Relaxed surfaces of NbCuGa2 (P4/mmm)

Miller indices refer to the conventional cell with roughly a = 4.0 Å, c = 3.8 Å. A slab's termination, or an adsorbate's site, needn't be the most stable one. Unless it was free, the lattice is the bulk crystal's, which may come from another functional.

A (111) slab (4 Cu, 8 Ga and 4 Nb atoms), relaxed in RPBE:
16
Lattice="5.5464 0 0 2.6346 4.8807 0 0 0 21.6216" pbc="T T F"
Ga 2.806 0.062 7.171
Ga 1.387 2.44 7.171
Cu 4.131 2.465 7.326
Nb 0.029 0.017 7.551
Cu 1.477 0.881 9.654
Ga 4.187 0.866 9.663
Ga 2.751 3.274 9.663
Nb 5.524 3.295 9.675
Nb 2.934 1.751 11.946
Ga 5.707 1.772 11.959
Ga 4.271 4.181 11.959
Cu 6.981 4.165 11.967
Nb 0.248 0.148 14.071
Cu 4.327 2.581 14.296
Ga 3.018 0.104 14.451
Ga 1.525 2.606 14.451

A (111) slab with H added as an adsorbate (4 Cu, 8 Ga, 1 H and 4 Nb atoms), relaxed in RPBE with the first 8 atoms held:
17
Lattice="5.5464 0 0 2.6346 4.8807 0 0 0 21.6216" pbc="T T F"
Ga 2.806 0.062 5.921
Ga 1.387 2.44 5.921
Cu 4.131 2.465 6.076
Nb 0.029 0.017 6.301
Cu 1.477 0.881 8.404
Ga 4.187 0.866 8.413
Ga 2.751 3.274 8.413
Nb 5.524 3.295 8.425
Nb 2.925 1.731 10.704
Ga 5.699 1.778 10.695
Ga 4.253 4.183 10.695
Cu 6.984 4.152 10.72
Nb 0.262 0.182 12.834
Cu 4.295 2.598 13.101
Ga 3.022 0.076 13.191
Ga 1.724 2.646 13.199
H 5.607 1.805 13.908

A (111) slab with H added as an adsorbate (4 Cu, 8 Ga, 1 H and 4 Nb atoms), relaxed in RPBE with the first 8 atoms held:
17
Lattice="5.5464 0 0 2.6346 4.8807 0 0 0 21.6216" pbc="T T F"
Ga 2.806 0.062 5.921
Ga 1.387 2.44 5.921
Cu 4.131 2.465 6.076
Nb 0.029 0.017 6.301
Cu 1.477 0.881 8.404
Ga 4.187 0.866 8.413
Ga 2.751 3.274 8.413
Nb 5.524 3.295 8.425
Cu 7.007 4.18 10.644
Nb 2.916 1.74 10.729
Ga 5.697 1.768 10.695
Ga 4.261 4.173 10.695
Nb 0.331 0.198 12.835
Cu 4.343 2.591 13.042
Ga 3.112 0.111 13.159
Ga 1.576 2.685 13.159
H 1.528 0.911 14.156
